Relaxed structures: Pnma BeAl2O4(101) on Pna21 ZnSiN2(010)

1 cell of BeAl2O4(101) on 2 of ZnSiN2(010), with [010] along [100]; the film is strained by −3.2% and −4.2% in the plane and +1.9% along its normal. The learned potential PET-MAD placed the film on the substrate, for up to three pairs of terminations. DFT then relaxed up to 6 Å on each side of the interface, with the rest of the substrate held and the rest of the film rigid, and the same atoms of each slab alone.

The interface (40 Al, 20 Be, 48 N, 80 O, 24 Si and 24 Zn atoms), relaxed in r2SCAN+rVV10:
236
Lattice="0 5.2289 0 -10.0373 0 0 0 0 53.76" pbc="T T F"
N -9.287 2.886 7.412
N -4.268 2.886 7.412
Zn -5.123 4.562 7.724
Zn -0.104 4.562 7.724
N -7.034 4.673 7.796
N -2.015 4.673 7.796
Si -7.751 3.154 7.896
Si -2.733 3.154 7.896
N -7.035 2.047 8.983
N -2.016 2.047 8.983
Zn -5.026 2.131 9.09
Zn -0.007 2.131 9.09
Si -7.54 0.385 9.154
Si -2.521 0.385 9.154
N -9.273 0.284 9.328
N -4.255 0.284 9.328
N -6.764 4.958 10.576
N -1.745 4.958 10.576
Si -5.022 4.846 10.738
Si -0.004 4.846 10.738
Zn -7.531 3.071 10.764
Zn -2.512 3.071 10.764
N -9.564 3.169 10.885
N -4.546 3.169 10.885
N -9.56 0.561 12.128
N -4.541 0.561 12.128
Zn -7.528 0.439 12.303
Zn -2.51 0.439 12.303
Si -5.019 2.233 12.285
Si 0 2.233 12.285
N -6.757 2.323 12.451
N -1.739 2.323 12.451
N -9.267 2.906 13.686
N -4.248 2.906 13.686
Si -7.531 2.994 13.85
Si -2.513 2.994 13.85
Zn -5.018 4.792 13.845
Zn 0 4.792 13.845
N -7.052 4.665 14.017
N -2.033 4.665 14.017
N -7.052 2.051 15.242
N -2.033 2.051 15.242
Si -7.531 0.38 15.409
Si -2.513 0.38 15.409
Zn -5.018 2.178 15.414
Zn 0 2.178 15.414
N -9.267 0.291 15.573
N -4.248 0.291 15.573
N -6.757 4.938 16.808
N -1.739 4.938 16.808
Zn -7.528 3.051 16.968
Zn -2.509 3.051 16.968
Si -5.022 4.849 16.972
Si -0.003 4.849 16.972
N -9.561 3.178 17.139
N -4.543 3.178 17.139
N -9.561 0.563 18.364
N -4.543 0.563 18.364
Zn -7.528 0.436 18.536
Zn -2.509 0.436 18.536
Si -5.022 2.235 18.532
Si -0.003 2.235 18.532
N -6.757 2.323 18.696
N -1.739 2.323 18.696
N -9.272 2.893 19.942
N -4.246 2.899 19.939
Si -7.535 2.987 20.091
Si -2.509 3.012 20.101
Zn -5.021 4.78 20.055
Zn -0.001 4.781 20.059
N -7.043 4.655 20.222
N -2.026 4.687 20.247
N -7.048 2.048 21.486
N -2.038 2.106 21.53
Si -7.532 0.372 21.592
Si -2.521 0.423 21.616
N -9.267 0.266 21.75
N -4.254 0.284 21.744
Zn -10.018 2.187 21.719
Zn -5.007 2.198 21.7
N -6.722 4.905 22.983
N -1.768 5.004 23.036
Zn -7.538 3.057 23.246
Si -4.982 4.865 23.169
Si -0.029 4.88 23.183
Zn -2.534 3.189 23.331
N -9.536 3.247 23.482
N -4.583 3.189 23.489
Zn -7.74 0.53 24.391
N -9.63 0.671 24.425
N -4.366 0.647 24.463
Zn -2.416 0.931 24.565
Si -0.007 2.241 24.848
N -6.927 2.166 24.942
Si -5.221 2.221 24.89
N -1.649 2.642 25.148
Be -4.373 4.902 25.837
O -5.005 3.397 26.139
Be -7.651 2.134 26.439
O -9.369 2.167 26.462
O -5.294 0.682 26.601
O -9.98 4.564 26.736
Al -1.639 3.689 26.768
O -3.154 4.669 27.023
Al -6.488 4.762 27.234
O -7.634 0.822 27.492
O -3.049 2.087 27.531
O -7.449 3.319 27.539
Al -9.494 0.724 27.815
Al -4.129 0.745 28.023
Al -4.215 3.309 27.972
Al -9.291 3.407 27.964
O -1.079 0.718 28.519
O -1.077 3.338 28.455
O -5.322 4.601 28.586
O -5.309 2.032 28.792
Al -7.101 2.027 29.135
Al -2.037 2.009 29.201
O -8.947 2.05 29.158
O -9.175 4.664 29.283
Be -0.807 4.685 29.373
O -3.395 0.786 29.737
O -3.384 3.287 29.725
Be -6.002 4.627 29.994
Be -4.328 2.049 30.143
O -6.959 0.649 30.354
O -6.966 3.399 30.373
Be -9.546 2.033 30.654
O -1.15 2.042 30.803
O -1.383 4.645 30.846
Al -8.341 4.649 30.944
Al -3.257 4.641 30.975
O -5.039 4.648 31.297
O -4.922 2.034 31.579
O -9.268 0.801 31.719
O -9.264 3.267 31.72
Al -6.069 0.728 32.087
Al -1.051 0.726 32.087
Al -6.069 3.341 32.089
Al -1.05 3.34 32.087
O -2.87 0.65 32.455
O -2.873 3.416 32.453
O -7.215 4.649 32.596
O -7.098 2.034 32.878
Al -8.873 2.035 33.215
Al -3.828 2.032 33.194
O -0.716 2.035 33.328
O -0.961 4.65 33.413
Be -2.605 4.641 33.476
O -5.183 0.789 33.782
O -5.178 3.277 33.783
Be -7.855 4.648 34.013
Be -6.101 2.032 34.231
O -8.775 0.663 34.461
O -8.779 3.405 34.461
O -2.96 2.03 34.83
Be -1.316 2.038 34.769
O -3.205 4.646 34.916
Al -5.086 4.647 35.03
Al -0.093 4.649 35.05
O -6.86 4.648 35.366
O -6.743 2.034 35.648
O -1.052 0.801 35.788
O -1.048 3.267 35.789
Al -7.89 0.728 36.156
Al -2.872 0.726 36.156
Al -7.89 3.341 36.158
Al -2.871 3.34 36.156
O -4.691 0.65 36.524
O -4.694 3.416 36.522
O -9.036 4.649 36.665
O -8.919 2.034 36.947
Al -5.649 2.032 37.263
Al -0.657 2.035 37.284
O -2.537 2.035 37.397
Be -4.426 4.641 37.545
O -2.782 4.65 37.482
O -7.004 0.789 37.852
O -6.999 3.277 37.852
Be -9.676 4.648 38.082
Be -7.923 2.032 38.3
O -0.559 0.663 38.53
O -0.563 3.405 38.53
Be -3.137 2.038 38.838
O -4.781 2.03 38.899
O -5.026 4.646 38.984
Al -6.907 4.647 39.099
Al -1.914 4.649 39.119
O -8.681 4.648 39.435
O -8.564 2.034 39.717
O -2.873 0.801 39.858
O -2.869 3.267 39.858
Al -9.711 0.728 40.225
Al -4.693 0.726 40.225
Al -9.711 3.341 40.227
Al -4.692 3.34 40.225
O -6.512 0.65 40.593
O -6.515 3.416 40.591
O -0.82 4.649 40.734
O -0.703 2.034 41.016
Al -7.47 2.032 41.347
O -4.359 2.033 41.442
Al -2.471 2.032 41.36
O -4.59 4.647 41.54
Be -6.234 4.646 41.629
O -8.827 0.796 41.931
O -8.827 3.27 41.932
Be -1.418 4.648 42.184
Be -9.788 2.033 42.348
O -2.344 0.673 42.599
O -2.343 3.393 42.599
Be -5.028 2.033 42.815
O -6.619 2.033 43
Al -8.694 4.647 43.14
O -6.841 4.648 43.083
Al -3.642 4.647 43.165
O -0.414 4.648 43.531
O -4.652 0.791 43.818
O -0.421 2.033 43.765
O -4.652 3.275 43.818
Al -6.448 0.727 44.387
Al -1.483 0.67 44.404
Al -6.447 3.341 44.386
Al -1.481 3.398 44.405
O -8.291 0.691 44.741
O -8.291 3.376 44.74
O -2.663 4.647 44.782
Al -4.255 2.033 45.044
Al -9.369 2.033 45.241
O -2.557 2.033 45.348
O -5.924 2.034 45.569
Be -7.944 4.648 45.585
O -6.412 4.648 45.634
O -0.495 0.821 46.017
O -0.492 3.245 46.018
Be -1.319 2.034 46.371

The strained slab of Pnma BeAl2O4(101) alone (40 Al, 20 Be and 80 O atoms), relaxed in r2SCAN+rVV10:
140
Lattice="0 5.2289 0 -10.0373 0 0 0 0 33.6" pbc="T T F"
Be -4.422 4.651 6.571
O -5.247 0.632 6.931
O -5.247 3.441 6.931
O -9.362 2.036 7.316
Be -7.832 2.036 7.357
O -9.854 4.651 7.376
O -3.182 4.65 7.602
Al -6.411 4.651 7.706
Al -1.486 4.651 7.897
O -7.487 0.767 8.211
O -3.081 2.036 8.166
O -7.486 3.306 8.211
Al -4.263 0.786 8.542
Al -4.263 3.286 8.541
Al -9.332 0.728 8.56
Al -9.332 3.345 8.56
O -1.09 0.665 9.126
O -1.09 3.407 9.126
O -5.326 4.65 9.186
O -5.328 2.036 9.418
Al -7.084 2.036 9.812
Al -2.098 2.036 9.785
O -8.938 2.036 9.868
O -9.164 4.65 9.948
Be -0.718 4.65 10.134
O -3.4 3.292 10.35
O -3.4 0.78 10.35
Be -5.991 4.65 10.605
Be -4.325 2.037 10.769
O -6.954 0.659 11.021
O -6.953 3.413 11.02
Be -9.543 2.036 11.323
O -1.151 2.036 11.411
O -1.384 4.649 11.509
Al -8.312 4.651 11.608
Al -3.273 4.651 11.595
O -5.039 4.65 11.94
O -4.922 2.036 12.222
O -9.268 0.803 12.363
O -9.264 3.269 12.364
Al -6.069 0.73 12.731
Al -1.052 0.728 12.731
Al -6.07 3.344 12.732
Al -1.05 3.342 12.731
O -2.87 0.652 13.098
O -2.874 3.418 13.097
O -7.216 4.651 13.24
O -7.099 2.036 13.521
Al -3.828 2.034 13.837
Al -8.873 2.037 13.858
O -0.716 2.037 13.972
Be -2.605 4.644 14.119
O -0.961 4.652 14.057
O -5.183 0.791 14.426
O -5.178 3.279 14.427
Be -7.855 4.65 14.656
Be -6.102 2.034 14.875
O -8.775 0.665 15.104
O -8.78 3.407 15.104
Be -1.316 2.04 15.412
O -2.96 2.032 15.473
O -3.205 4.648 15.559
Al -5.086 4.649 15.673
Al -0.093 4.651 15.694
O -6.86 4.65 16.009
O -6.743 2.036 16.291
O -1.052 0.803 16.432
O -1.048 3.269 16.433
Al -7.89 0.73 16.8
Al -2.873 0.728 16.8
Al -7.891 3.344 16.801
Al -2.871 3.342 16.8
O -4.691 0.652 17.167
O -4.695 3.418 17.166
O -9.037 4.651 17.309
O -8.92 2.036 17.59
Al -5.649 2.034 17.906
Al -0.657 2.037 17.927
O -2.537 2.037 18.041
O -2.782 4.652 18.126
Be -4.426 4.644 18.188
O -7.004 0.791 18.495
O -6.999 3.279 18.496
Be -9.676 4.65 18.726
Be -7.923 2.034 18.944
O -0.559 0.665 19.173
O -0.563 3.407 19.173
O -4.781 2.032 19.542
Be -3.137 2.04 19.481
O -5.026 4.648 19.628
Al -6.907 4.649 19.742
Al -1.914 4.651 19.763
O -8.681 4.65 20.078
O -8.564 2.036 20.36
O -2.873 0.803 20.501
O -2.869 3.269 20.502
Al -9.711 0.73 20.869
Al -4.694 0.728 20.869
Al -9.712 3.344 20.87
Al -4.692 3.342 20.869
O -6.512 0.652 21.236
O -6.516 3.418 21.235
O -0.82 4.651 21.378
O -0.703 2.036 21.66
Al -7.471 2.034 21.991
Al -2.471 2.034 22.003
O -4.359 2.035 22.085
O -4.59 4.649 22.184
Be -6.234 4.649 22.272
O -8.827 0.798 22.574
O -8.827 3.272 22.575
Be -1.418 4.65 22.828
Be -9.788 2.035 22.991
O -2.345 0.675 23.243
O -2.344 3.395 23.242
Be -5.028 2.035 23.459
O -6.619 2.035 23.643
O -6.842 4.65 23.726
Al -8.694 4.649 23.783
Al -3.642 4.649 23.808
O -0.414 4.65 24.175
O -0.421 2.035 24.408
O -4.653 0.793 24.462
O -4.653 3.277 24.462
Al -6.448 0.729 25.03
Al -1.483 0.672 25.048
Al -6.447 3.343 25.03
Al -1.481 3.4 25.048
O -8.291 0.693 25.384
O -8.291 3.378 25.384
O -2.663 4.649 25.426
Al -4.255 2.035 25.688
Al -9.369 2.035 25.884
O -2.557 2.035 25.992
O -5.924 2.036 26.212
Be -7.944 4.65 26.229
O -6.412 4.65 26.277
O -0.495 0.823 26.66
O -0.493 3.247 26.661
Be -1.319 2.036 27.015

The interface (40 Al, 20 Be, 48 N, 80 O, 24 Si and 24 Zn atoms), relaxed in r2SCAN+rVV10:
236
Lattice="0 5.2289 0 -10.0373 0 0 0 0 53.76" pbc="T T F"
N -7.016 2.119 7.263
N -1.998 2.119 7.263
Zn -5.139 2.077 7.556
Zn -0.121 2.077 7.556
N -9.238 0.33 7.663
N -4.219 0.33 7.663
Si -7.613 0.675 7.77
Si -2.594 0.675 7.77
Zn -7.538 3.094 8.946
Zn -2.519 3.094 8.946
N -6.742 4.924 8.854
N -1.724 4.924 8.854
Si -10.019 4.845 9.018
Si -5.001 4.845 9.018
N -9.558 3.181 9.193
N -4.539 3.181 9.193
N -9.565 0.561 10.434
N -4.547 0.561 10.434
Zn -7.528 0.447 10.634
Zn -2.51 0.447 10.634
Si -5.027 2.239 10.591
Si -0.008 2.239 10.591
N -6.765 2.33 10.738
N -1.747 2.33 10.738
N -9.271 2.91 11.989
N -4.253 2.91 11.989
Si -7.533 2.994 12.143
Si -2.514 2.994 12.143
Zn -5.019 4.793 12.15
Zn 0 4.793 12.15
N -7.052 4.665 12.314
N -2.033 4.665 12.314
N -7.052 2.051 13.539
N -2.033 2.051 13.539
Si -7.531 0.38 13.707
Si -2.513 0.38 13.707
Zn -5.018 2.178 13.711
Zn 0 2.178 13.711
N -9.267 0.291 13.871
N -4.248 0.291 13.871
N -6.757 4.938 15.105
N -1.739 4.938 15.105
Zn -7.528 3.051 15.265
Zn -2.509 3.051 15.265
Si -5.022 4.849 15.269
Si -0.003 4.849 15.269
N -9.561 3.178 15.436
N -4.543 3.178 15.436
N -9.561 0.563 16.662
N -4.543 0.563 16.662
Zn -7.528 0.436 16.833
Zn -2.509 0.436 16.833
Si -5.022 2.235 16.829
Si -0.003 2.235 16.829
N -6.757 2.323 16.993
N -1.739 2.323 16.993
N -9.267 2.906 18.227
N -4.248 2.906 18.227
Si -7.531 2.994 18.391
Si -2.513 2.994 18.391
Zn -5.018 4.792 18.387
Zn 0 4.792 18.387
N -7.052 4.665 18.558
N -2.033 4.665 18.558
N -7.04 2.045 19.778
N -2.033 2.04 19.766
Zn -5.014 2.168 19.948
Zn -0.003 2.166 19.93
Si -7.533 0.376 19.963
Si -2.518 0.373 19.957
N -9.268 0.294 20.107
N -4.255 0.285 20.135
Zn -7.534 3.065 21.441
Zn -2.51 3.069 21.414
N -1.739 4.944 21.351
N -6.77 4.95 21.386
Si -10.034 4.852 21.522
N -9.556 3.169 21.606
Si -5.029 4.849 21.553
N -4.54 3.168 21.666
N -9.548 0.556 22.912
N -4.566 0.536 22.965
Si -10.005 2.218 23.017
Zn -2.525 0.5 23.123
Si -4.976 2.214 23.065
Zn -7.551 0.514 23.166
N -1.702 2.312 23.158
N -6.706 2.349 23.263
Si -2.52 3.357 24.194
N -9.254 2.985 24.321
Si -7.659 3.31 24.27
N -4.118 2.908 24.383
N -1.988 4.771 24.796
N -7.138 4.732 24.939
Zn -0.058 4.741 24.893
Zn -5.133 4.884 25.015
Be -4.327 2.426 25.947
O -5.145 1.143 26.384
O -5.183 3.57 26.607
Be -7.716 4.919 26.551
O -9.368 4.93 26.748
O -9.818 2.303 26.896
O -3.139 2.311 27.177
Al -6.367 2.319 27.259
Al -1.443 2.295 27.43
O -7.435 0.939 27.626
O -7.467 3.665 27.673
O -3.019 4.91 27.702
Al -9.245 1.003 28.043
Al -9.265 3.617 28.048
Al -4.173 0.946 28.051
Al -4.167 3.645 28.142
O -1.012 1.054 28.639
O -1.02 3.548 28.64
O -5.275 2.271 28.706
O -5.26 4.925 28.935
O -8.882 4.924 29.335
Al -7.028 4.905 29.259
Al -2.023 4.923 29.298
O -9.086 2.304 29.441
Be -0.638 2.3 29.64
O -3.329 0.949 29.866
O -3.337 3.663 29.877
Be -5.941 2.286 30.118
Be -4.266 4.934 30.282
O -6.901 1.052 30.513
O -6.894 3.537 30.51
Be -9.475 4.916 30.817
O -1.085 4.915 30.916
O -1.317 2.3 31.013
Al -8.248 2.299 31.107
Al -3.208 2.299 31.112
O -4.977 2.299 31.443
O -4.86 4.914 31.725
O -9.202 0.918 31.867
O -9.206 3.681 31.866
Al -6.008 0.993 32.235
Al -0.988 0.992 32.234
Al -6.007 3.608 32.233
Al -0.989 3.606 32.234
O -2.812 1.067 32.599
O -2.808 3.53 32.601
O -7.154 2.3 32.742
O -7.037 4.914 33.024
Al -3.766 4.912 33.34
Al -8.811 4.915 33.361
O -0.654 4.915 33.475
Be -2.543 2.293 33.622
O -0.899 2.301 33.559
O -5.116 0.928 33.93
O -5.121 3.669 33.929
Be -7.793 2.3 34.159
Be -6.04 4.912 34.377
O -8.717 1.056 34.607
O -8.713 3.543 34.607
Be -1.254 4.918 34.915
O -2.898 4.91 34.976
O -3.143 2.297 35.062
Al -5.024 2.299 35.176
Al -0.031 2.3 35.196
O -6.798 2.299 35.512
O -6.681 4.914 35.794
O -0.986 0.918 35.935
O -0.99 3.681 35.935
Al -7.829 0.993 36.304
Al -2.809 0.992 36.303
Al -7.828 3.608 36.303
Al -2.81 3.606 36.303
O -4.632 1.067 36.669
O -4.629 3.53 36.67
O -8.975 2.3 36.811
O -8.857 4.914 37.093
Al -5.587 4.912 37.409
Al -0.595 4.915 37.43
O -2.475 4.915 37.544
O -2.72 2.301 37.629
Be -4.364 2.293 37.691
O -6.937 0.928 37.999
O -6.942 3.669 37.998
Be -9.614 2.3 38.228
Be -7.861 4.912 38.447
O -0.501 1.056 38.676
O -0.497 3.543 38.676
O -4.719 4.91 39.045
Be -3.075 4.918 38.984
O -4.964 2.297 39.131
Al -6.845 2.299 39.245
Al -1.852 2.3 39.265
O -8.619 2.299 39.581
O -8.502 4.914 39.863
O -2.807 0.918 40.005
O -2.811 3.681 40.004
Al -9.649 0.993 40.373
Al -4.63 0.992 40.371
Al -9.649 3.608 40.371
Al -4.631 3.606 40.372
O -6.453 1.067 40.737
O -6.45 3.53 40.739
O -0.758 2.3 40.88
O -0.641 4.914 41.162
Al -7.408 4.912 41.493
Al -2.409 4.912 41.506
O -4.296 4.913 41.588
O -4.528 2.298 41.687
Be -6.172 2.298 41.775
O -8.765 0.921 42.078
O -8.765 3.676 42.077
Be -1.356 2.299 42.331
Be -9.726 4.913 42.494
O -2.281 1.044 42.745
O -2.282 3.554 42.745
Be -4.966 4.913 42.961
O -6.557 4.913 43.146
O -6.779 2.299 43.229
Al -8.632 2.298 43.286
Al -3.58 2.299 43.311
O -0.352 2.299 43.678
O -0.359 4.913 43.911
O -4.59 0.927 43.964
O -4.59 3.671 43.965
Al -6.385 0.992 44.533
Al -6.386 3.607 44.533
Al -1.419 1.05 44.551
Al -1.421 3.55 44.551
O -8.229 1.028 44.886
O -2.601 2.299 44.929
O -8.229 3.571 44.887
Al -4.193 4.913 45.191
Al -9.307 4.913 45.387
O -2.495 4.913 45.495
Be -7.881 2.3 45.731
O -5.862 4.914 45.715
O -6.35 2.299 45.78
O -0.43 0.896 46.164
O -0.433 3.701 46.163
Be -1.257 4.914 46.518
